Relaxed point defects in MgBe2H6 (Ibam)

Each is one defect in a periodic cell, named by the atoms that it adds and removes. Nearby atoms may have rearranged, and its site needn't be the most stable one. Unless it was free, the lattice is the bulk crystal's, which may come from another functional.

One Be vacancy (Be27H84Mg14), relaxed in r2SCAN:
125
Lattice="0 -9.726 0 8.204 0 -8.6582 10.255 14.589 4.3291" pbc="T T T"
H 7.432 -5.705 -7.478
H 9.23 -3.706 -7.466
Mg 10.183 -5.048 -6.729
Mg 6.236 -4.77 -6.477
Mg 12.262 0.043 -6.482
Mg 7.127 -0.522 -5.853
H 7.384 1.28 -5.713
H 9.235 3.579 -5.627
H 15.502 1.137 -5.487
H 11.217 1.162 -5.519
H 13.455 3.958 -5.48
H 11.145 5.648 -5.48
H 7.201 -3.661 -5.4
H 8.808 -1.178 -5.372
H 5.431 -1.107 -5.414
H 13.381 -0.891 -5.363
H 13.44 6.59 -4.71
H 11.438 -1.872 -4.616
H 4.829 -7.93 -4.512
Be 12.875 7.883 -4.463
Be 5.44 -6.642 -4.365
Be 7.544 1.709 -4.387
H 13.078 1.965 -4.401
Be 10.922 6.523 -4.423
Be 11.654 1.752 -4.308
Be 9.566 3.118 -4.326
Be 13.715 3.25 -4.286
Be 16.052 6.543 -4.281
H 15.8 8.017 -4.347
Be 17.258 8.163 -4.282
Be 17.732 12.893 -4.273
Be 4.924 -1.71 -4.218
H 15.134 3.045 -4.177
H 17.504 6.746 -4.153
Be 15.698 11.468 -4.228
Be 6.816 -3.29 -4.076
H 9.503 -3.131 -4.15
Be 8.85 -1.846 -4.132
H 8.943 1.849 -4.052
H 6.856 2.937 -4.133
H 10.994 3.011 -4.125
H 5.401 -3.057 -4.03
H 17.125 11.606 -3.932
H 7.478 -2.055 -3.707
H 7.121 0.668 -3.505
H 9.138 4.033 -3.339
H 17.442 13.888 -3.329
H 4.9 -6.01 -3.235
H 11.428 0.878 -3.219
H 11.464 5.949 -3.19
H 15.213 10.632 -3.176
H 7.079 -4.262 -3.117
H 3.085 -3.849 -3.068
H 9.406 -1.064 -3.091
H 5.244 -0.943 -3.076
H 13.339 3.981 -3.142
H 15.452 5.953 -3.143
H 13.2 8.177 -3.081
Mg 13.6 5.789 -2.951
Mg 8.256 0.018 -2.201
Mg 4.202 0.208 -2.167
Mg 10.191 4.948 -2.225
Mg 12.511 9.665 -2.111
Mg 5.724 -4.94 -2.037
Mg 2.096 -4.937 -1.904
H 9.223 1.241 -1.282
H 11.341 3.946 -1.254
H 5.15 -3.433 -1.225
H 5.338 1.321 -1.222
H 13.241 5.8 -1.185
H 15.433 8.698 -1.211
H 3.789 -5.53 -1.127
H 7.076 -0.769 -1.062
H 3.076 -0.726 -1.091
H 7.095 3.925 -1.122
H 9.116 5.881 -1.1
H 13.526 10.755 -1.092
H 11.231 9.001 -1.01
H 1.8 -6.111 -0.206
H 10.991 6.837 -0.221
H 13.063 7.928 -0.211
H 2.771 -2.866 -0.125
Be 11.08 3.261 -0.057
Be 13.639 6.603 -0.101
Be 9.566 6.729 -0.054
H 8.954 8.033 -0.147
Be 3.207 -6.249 -0.018
Be 1.326 -3.024 -0.009
Be 5.473 -2.894 0.022
H 0.704 -1.753 0
Be 3.35 -1.548 0.028
Be 7.525 -1.53 0.041
Be 8.97 1.807 -0.025
H 3.508 2.07 -0.035
H 9.585 3.126 -0.035
Be 11.634 8.101 0.003
H 11.665 11.689 -0.044
H 13.737 12.784 0.03
Be 4.938 1.829 0.052
Be 6.961 3.294 0.121
H 6.911 6.913 0.103
Be 13.109 11.48 0.066
H 4.806 -1.625 0.174
H 7.57 2.002 0.201
H 5.586 3.069 0.424
H 5.196 0.915 1.087
H 9.454 1.07 1.075
H 11.237 4.032 1.117
H 5.084 6.018 1.109
H 13.276 6.001 1.13
H 2.881 -0.938 1.216
H 3.547 4.064 1.213
H 7.432 4.18 1.192
H 9.301 6.187 1.217
H 7.261 -0.875 1.255
H 11.373 8.603 1.295
Mg 9.493 4.457 1.658
Mg 8.428 9.813 2.225
Mg 6.152 5.226 2.299
H 9.04 3.535 3.11
H 11.346 5.348 3.085
H 7.633 5.899 3.122
H 10.87 5.909 3.224
H 9.536 8.724 3.175
H 11.174 10.85 3.163

One H vacancy (Be24H71Mg12, charge +1), loosely relaxed in r2SCAN:
107
Lattice="4.102 0 8.6582 0 9.726 0 -10.255 4.863 4.3291" pbc="T T T"
H -1.179 8.751 1.148
H -0.97 3.731 1.343
Mg -4.015 9.664 2.124
Mg -0.042 9.766 2.146
Mg -2.114 4.817 2.236
H -4.93 5.948 3.118
H -2.935 8.613 3.123
H 1.083 8.743 3.133
H -5.131 10.69 3.137
H -3.204 3.707 3.191
H -7.229 4.047 3.222
H -0.955 5.813 3.207
H -1.188 10.718 3.201
H -7.194 9.08 3.494
H -6.828 6.791 4.055
H -7.527 11.611 4.062
H 0.663 1.787 4.198
H 1.331 6.687 4.243
Be -9.028 11.506 4.21
H -5.446 2.994 4.279
Be -9.531 6.563 4.276
Be -5.398 6.626 4.273
H -8.945 7.866 4.274
Be -3.314 7.992 4.336
Be 0.759 8.002 4.294
Be -4.863 11.408 4.304
H -9.596 12.816 4.336
Be -6.885 12.904 4.256
Be -0.781 1.67 4.378
H -1.37 2.988 4.44
Be -2.822 3.112 4.416
Be -1.274 6.545 4.372
H -4.771 7.924 4.395
H -0.692 7.871 4.362
Be -7.516 8.007 4.394
H -2.732 6.675 4.452
H -3.449 11.517 4.583
Be 1.662 2.533 4.884
H -9.119 5.78 5.389
H -5.138 5.871 5.44
H -2.914 8.786 5.444
H -9.114 10.708 5.375
H -3.207 3.917 5.511
H -0.87 5.846 5.54
H 1.166 8.71 5.472
H -5.385 10.637 5.457
H -1.104 10.686 5.552
H -7.245 13.343 5.55
H -7.226 8.464 5.704
H 1.232 3.474 5.803
Mg -7.356 10.274 5.807
Mg -6.072 4.708 6.436
Mg -2.061 4.894 6.522
Mg -0.024 9.603 6.521
Mg -4.005 9.733 6.497
Mg 2.129 4.862 6.611
H -4.997 3.633 7.415
H 1.101 0.978 7.454
H -0.967 3.855 7.514
H -7.154 5.689 7.494
H 0.913 5.837 7.526
H -3.23 5.914 7.475
H -5.18 8.73 7.46
H -1.211 8.71 7.545
H 2.908 8.722 7.455
H -7.056 10.634 7.525
H -3.12 10.956 7.455
H 3.275 3.954 7.68
H -7.627 7.861 8.233
Be -6.83 6.675 8.415
Be 0.761 1.718 8.632
H 1.377 3.028 8.595
H 2.74 6.713 8.641
H 0.663 7.883 8.622
Be 3.301 8.045 8.644
Be -7.49 11.41 8.63
H -6.895 12.727 8.597
H 3.376 1.814 8.684
Be -1.283 3.159 8.703
Be -2.838 6.579 8.661
Be 1.286 6.571 8.677
H -5.444 6.746 8.712
H -1.38 6.663 8.663
H -3.397 7.917 8.702
Be -0.792 7.981 8.688
Be -4.835 8.059 8.663
Be -3.372 11.505 8.739
H -0.691 11.567 8.662
Be -5.458 12.895 8.676
H -2.736 3.069 8.82
Be 2.823 3.147 8.756
H -4.802 11.648 8.999
H -5.238 4.163 9.66
H -7.528 6.296 9.707
H -3.207 5.867 9.818
H -5.254 8.757 9.818
H -2.926 10.643 9.776
H -7.143 10.737 9.827
H 1.153 10.739 9.798
H -0.858 3.87 9.856
H 0.942 5.896 9.87
H -1.13 8.657 9.882
Mg -6.378 4.996 10.778
Mg -1.982 4.953 10.784
Mg -4.146 9.79 10.814
H -5.154 5.945 11.69
H -5.316 10.869 11.683

One H vacancy (Be24H71Mg12, charge -1), relaxed in r2SCAN:
107
Lattice="4.102 0 8.6582 0 9.726 0 -10.255 4.863 4.3291" pbc="T T T"
H -1.339 8.711 1.137
H -0.898 3.89 1.155
Mg 0.217 9.372 1.885
Mg -2.072 4.897 2.088
Mg -4.092 9.736 2.139
H -3.157 3.87 3.12
H 1.267 8.57 3.136
H -0.804 10.489 3.058
H -5.27 10.716 3.139
H 1.135 3.727 3.161
H -7.359 3.986 3.158
H -0.957 5.816 3.169
H -5.037 5.905 3.191
H -3.011 8.75 3.19
H -7.092 8.763 3.153
H -1.321 2.859 4.082
Be -0.668 1.561 4.21
Be -2.743 3.091 4.23
H -0.66 7.859 4.229
H -3.45 11.564 4.217
H -5.567 3.036 4.273
Be -9.47 6.607 4.34
Be -1.303 6.579 4.305
H -6.859 6.75 4.332
H -2.753 6.726 4.325
H -8.897 7.942 4.344
Be 0.793 7.949 4.306
Be -3.368 8.036 4.348
Be -7.449 8.068 4.329
Be -4.905 11.469 4.283
Be -9.139 11.715 4.346
H -7.659 11.677 4.341
Be -7.044 12.974 4.33
Be 1.365 3.083 4.407
Be -5.418 6.611 4.358
H 1.367 6.623 4.412
H -4.815 7.914 4.352
H 0.748 1.787 4.477
H -1.136 10.648 5.399
H -3.025 3.762 5.451
H 0.883 3.881 5.487
H -7.294 3.993 5.508
H -9.098 5.93 5.521
H -5.058 5.912 5.535
H -0.936 5.914 5.497
H -3.015 8.714 5.533
H 1.129 8.675 5.463
H -7.073 8.779 5.488
H -5.213 10.787 5.489
H -9.409 10.875 5.5
Mg 0.071 9.748 6.436
Mg -8.279 9.792 6.407
Mg -2.029 4.869 6.477
Mg 2.048 4.866 6.478
Mg -4.144 9.74 6.519
Mg -6.191 4.944 6.577
H -1.095 8.776 7.45
H -7.114 10.764 7.419
H 1.082 1.114 7.458
H -5.072 3.849 7.489
H -0.923 3.895 7.527
H 3.178 3.879 7.491
H -3.186 5.855 7.462
H 0.909 5.893 7.452
H 2.763 8.699 7.543
H -5.274 8.761 7.542
H -2.945 10.678 7.511
H -7.285 5.896 7.639
H -4.8 11.52 8.527
H -2.773 3.02 8.587
Be -2.821 6.611 8.607
Be 1.264 6.603 8.633
H -5.401 6.711 8.649
H -1.378 6.73 8.578
H -3.398 7.924 8.554
H 0.646 7.895 8.644
Be -0.78 8.042 8.616
Be -7.436 11.386 8.644
Be -3.354 11.423 8.642
Be 0.737 1.769 8.656
H 3.431 1.861 8.665
H 1.366 3.074 8.688
Be -1.334 3.173 8.67
Be 2.83 3.163 8.658
H 2.715 6.657 8.692
Be -4.846 8.033 8.686
Be 3.282 7.991 8.674
H -0.712 11.609 8.69
H -6.834 12.693 8.733
Be -5.392 12.832 8.655
Be -6.827 6.483 8.856
H -7.471 7.777 9.007
H -3.175 5.943 9.801
H 0.839 5.865 9.781
H -1.141 8.733 9.801
H -7.03 10.609 9.754
H 1.101 10.784 9.817
H -4.925 13.459 9.825
H -1.014 3.865 9.859
H -5.136 8.71 9.889
H -3.033 10.783 9.858
H -6.988 5.635 9.972
Mg -2.083 4.945 10.837
Mg -4.172 9.841 10.937
Mg -5.943 4.512 11.126
H -4.997 5.933 11.815
H -5.317 10.916 11.828

One H vacancy (Be48H143Mg24, atomic moments summing to 0.3 μB), loosely relaxed in r2SCAN:
215
Lattice="0 -9.726 8.6582 0 9.726 8.6582 -12.306 0 8.6582" pbc="T T T"
Mg -0.007 0.009 2.152
H -1.15 1.012 3.135
H -2.976 -1.011 3.154
Be -1.292 -3.139 4.332
H -0.695 -1.824 4.33
Be -3.343 -1.708 4.327
H -3.4 1.842 4.321
Be -0.739 1.758 4.263
H -1.354 3.064 4.265
H -0.922 -3.843 5.502
H -2.97 -0.996 5.493
H -5.219 1.02 5.498
H -1.039 1.089 5.475
Mg -2.04 -4.86 6.497
Mg -8.202 0.007 6.491
Mg -4.102 0.008 6.494
Mg -2.055 4.867 6.497
H -0.926 -5.861 7.517
H -3.171 -3.845 7.482
H -9.324 -1.01 7.484
H -5.221 -1.007 7.487
H -1.107 -1.007 7.484
H -7.083 1.021 7.49
H -2.971 1.023 7.483
H -5.029 3.853 7.491
H -0.92 3.879 7.502
H -3.178 5.88 7.483
H -0.701 -7.908 8.645
H -2.745 -6.697 8.67
Be -1.292 -6.596 8.67
Be -6.905 -3.14 8.657
Be -2.801 -3.143 8.652
H -5.453 -3.023 8.658
H -1.35 -3.027 8.655
H -7.505 -1.827 8.657
H -3.4 -1.83 8.655
Be -8.957 -1.712 8.655
Be -4.851 -1.711 8.656
Be -0.744 -1.715 8.658
Be -7.454 1.722 8.662
Be -3.342 1.725 8.656
H -8.904 1.84 8.67
H -4.794 1.84 8.657
H -0.694 1.845 8.653
H -6.851 3.034 8.665
H -2.743 3.039 8.655
Be -5.4 3.151 8.663
Be -1.291 3.16 8.664
Be -2.806 6.58 8.656
H -1.355 6.696 8.654
Be -0.757 8.009 8.65
H -5.03 -5.872 9.833
H -3.171 -3.851 9.819
H -7.275 -3.843 9.827
H -9.327 -1.01 9.825
H -5.218 -1.007 9.827
H -1.123 -1.009 9.823
H -11.182 1.019 9.824
H -7.071 1.016 9.826
H -2.972 1.019 9.824
H -5.031 3.852 9.835
H -0.927 3.851 9.842
H -3.174 5.876 9.826
H -1.128 8.713 9.819
H -0.918 -5.921 9.866
Mg -6.157 -4.859 10.826
Mg -2.056 -4.865 10.82
Mg -8.185 -0.012 10.812
Mg -4.094 0.006 10.823
Mg -6.167 4.864 10.829
Mg -2.052 4.87 10.828
H -9.153 5.926 11.74
H -5.224 -8.709 11.816
H -7.278 -5.871 11.821
H -3.205 -5.857 11.809
H -9.132 -3.842 11.823
H -5.032 -3.844 11.818
H -0.918 -3.848 11.794
H -11.187 -1.002 11.809
H -7.07 -1.017 11.822
H -2.974 -1.013 11.817
H -9.292 1.001 11.826
H -5.218 1.016 11.821
H -1.118 1.016 11.813
H -7.271 3.846 11.833
H -3.172 3.853 11.823
H -5.027 5.876 11.817
H -0.924 5.884 11.819
H -11.604 1.897 12.757
H -9.532 3.046 12.878
Be -9.497 6.574 12.946
Be -4.853 -8.004 12.984
H -7.506 -7.889 12.987
H -9.557 -6.693 12.992
H -5.456 -6.693 12.989
Be -6.908 -6.576 12.989
Be -2.811 -6.566 12.965
Be -1.291 -3.154 12.972
Be -9.501 -3.141 12.994
Be -5.398 -3.145 12.991
H -10.952 -3.017 12.99
H -6.849 -3.026 12.996
H -2.742 -3.031 12.984
H -8.899 -1.828 12.991
H -4.796 -1.833 12.989
H -0.693 -1.841 12.988
Be -11.55 -1.704 12.983
Be -7.448 -1.713 12.994
Be -3.344 -1.718 12.987
Be -8.935 1.715 12.989
Be -4.846 1.717 12.993
Be -0.75 1.718 12.984
H -7.489 1.832 13.024
H -3.396 1.834 12.991
H -5.443 3.03 12.994
H -1.348 3.032 12.989
Be -10.96 3.146 12.997
Be -6.893 3.146 13.001
Be -2.799 3.149 12.991
Be -5.395 6.584 12.985
H -6.846 6.701 12.984
H -2.743 6.705 12.991
H -4.794 7.898 12.988
Be -7.45 8.012 12.984
H -3.163 -5.876 14.149
H -0.919 -3.882 14.128
H -11.177 -0.994 14.148
H -9.12 5.833 14.097
H -11.374 -5.873 14.167
H -7.276 -5.874 14.16
H -5.027 -3.851 14.159
H -9.137 -3.846 14.165
H -7.083 -1.005 14.163
H -2.974 -1.015 14.157
H -9.344 1.037 14.162
H -5.217 1.012 14.161
H -1.123 1.013 14.152
H -11.368 3.805 14.167
H -7.261 3.847 14.172
H -3.165 3.852 14.163
H -5.021 5.884 14.157
H -7.08 8.715 14.156
Mg -12.298 0.014 15.149
Mg -0.001 -0.007 15.141
Mg -10.25 4.876 15.136
Mg -10.246 -4.867 15.176
Mg -6.155 -4.859 15.156
Mg -8.216 0.005 15.156
Mg -4.099 -0.006 15.156
Mg -6.138 4.876 15.16
H -11.186 -8.729 16.141
H -7.277 -3.847 16.145
H -9.332 -1.017 16.15
H -5.229 -1.013 16.147
H -1.128 -1.018 16.137
H -11.177 1.036 16.141
H -7.09 1.02 16.148
H -2.98 1.016 16.148
H -11.376 5.889 16.129
H -7.273 5.886 16.143
H -9.119 -5.864 16.173
H -11.381 -3.856 16.154
H -9.14 3.899 16.175
H -5.022 3.855 16.154
Be -11.554 -8.017 17.305
H -10.964 -6.706 17.275
Be -9.516 -6.575 17.332
Be -11.007 -3.168 17.333
Be -6.91 -3.15 17.32
H -9.559 -3.036 17.331
H -5.458 -3.03 17.318
H -11.604 -1.849 17.33
H -7.511 -1.837 17.321
H -3.408 -1.834 17.315
Be -8.964 -1.723 17.323
Be -4.86 -1.717 17.317
Be -11.547 1.732 17.318
Be -7.455 1.727 17.318
Be -3.35 1.716 17.32
H -4.801 1.838 17.32
H -8.905 1.856 17.313
H -10.956 3.045 17.33
H -6.85 3.038 17.317
Be -9.507 3.171 17.328
Be -5.399 3.152 17.321
Be -11.007 6.584 17.307
H -9.556 6.701 17.312
H -11.611 7.896 17.311
H -9.193 -5.886 18.525
H -11.383 -3.889 18.497
H -7.277 -3.857 18.486
H -9.332 -1.008 18.487
H -5.229 -1.014 18.486
H -11.18 1.014 18.479
H -7.088 1.022 18.488
H -2.981 1.01 18.487
H -9.133 3.851 18.51
H -11.379 5.88 18.476
Mg -12.301 0 19.475
Mg -8.207 -0.005 19.481
Mg -4.106 -0.002 19.479
Mg -10.26 4.872 19.487
Mg -10.342 -4.932 19.585
H -11.182 -1.015 20.471
H -7.076 -1.009 20.475
H -9.328 1.016 20.476
H -11.38 3.858 20.485
H -10.95 -3.03 21.647
H -8.9 -1.835 21.647
Be -11.548 -1.716 21.642
Be -8.958 1.719 21.645
H -11.606 1.838 21.646
Be -11.008 3.152 21.652
H -11.179 -1.015 22.812
H -9.328 1.016 22.815
